Relaxed crystal structures

YNiPt3Cu (P-6m2), relaxed in r2SCAN:
{"group": "P-6m2", "cell": {"a": 5.317, "c": 4.045}, "sites": [["Y", "1a", 0, 0, 0], ["Ni", "1c", "1/3", "2/3", 0], ["Cu", "1e", "2/3", "1/3", 0], ["Pt", "3k", 0.4997, 0.5003, 0.5]]}

YFeNiPt3 (P-6m2), relaxed in r2SCAN:
{"group": "P-6m2", "cell": {"a": 5.351, "c": 4.046}, "sites": [["Y", "1a", 0, 0, 0], ["Ni", "1c", "1/3", "2/3", 0], ["Fe", "1e", "2/3", "1/3", 0], ["Pt", "3k", 0.4986, 0.5014, 0.5]]}

YNiIr3Zn (P-6m2), relaxed in r2SCAN:
{"group": "P-6m2", "cell": {"a": 5.288, "c": 4.004}, "sites": [["Y", "1a", 0, 0, 0], ["Ni", "1c", "1/3", "2/3", 0], ["Zn", "1e", "2/3", "1/3", 0], ["Ir", "3k", 0.4987, 0.5013, 0.5]]}

YNi2RhPt2 (Cmmm), relaxed in r2SCAN:
{"group": "Cmmm", "cell": {"a": 5.267, "b": 8.986, "c": 4.027}, "sites": [["Y", "2a", 0, 0, 0], ["Ni", "4i", 0, 0.3381, 0], ["Rh", "2c", 0.5, 0, 0.5], ["Pt", "4f", 0.25, 0.25, 0.5]]}

YNi2IrPt2 (Cmmm), relaxed in r2SCAN:
{"group": "Cmmm", "cell": {"a": 5.271, "b": 9.048, "c": 4.025}, "sites": [["Y", "2a", 0, 0, 0], ["Ni", "4i", 0, 0.3406, 0], ["Ir", "2c", 0.5, 0, 0.5], ["Pt", "4f", 0.25, 0.25, 0.5]]}
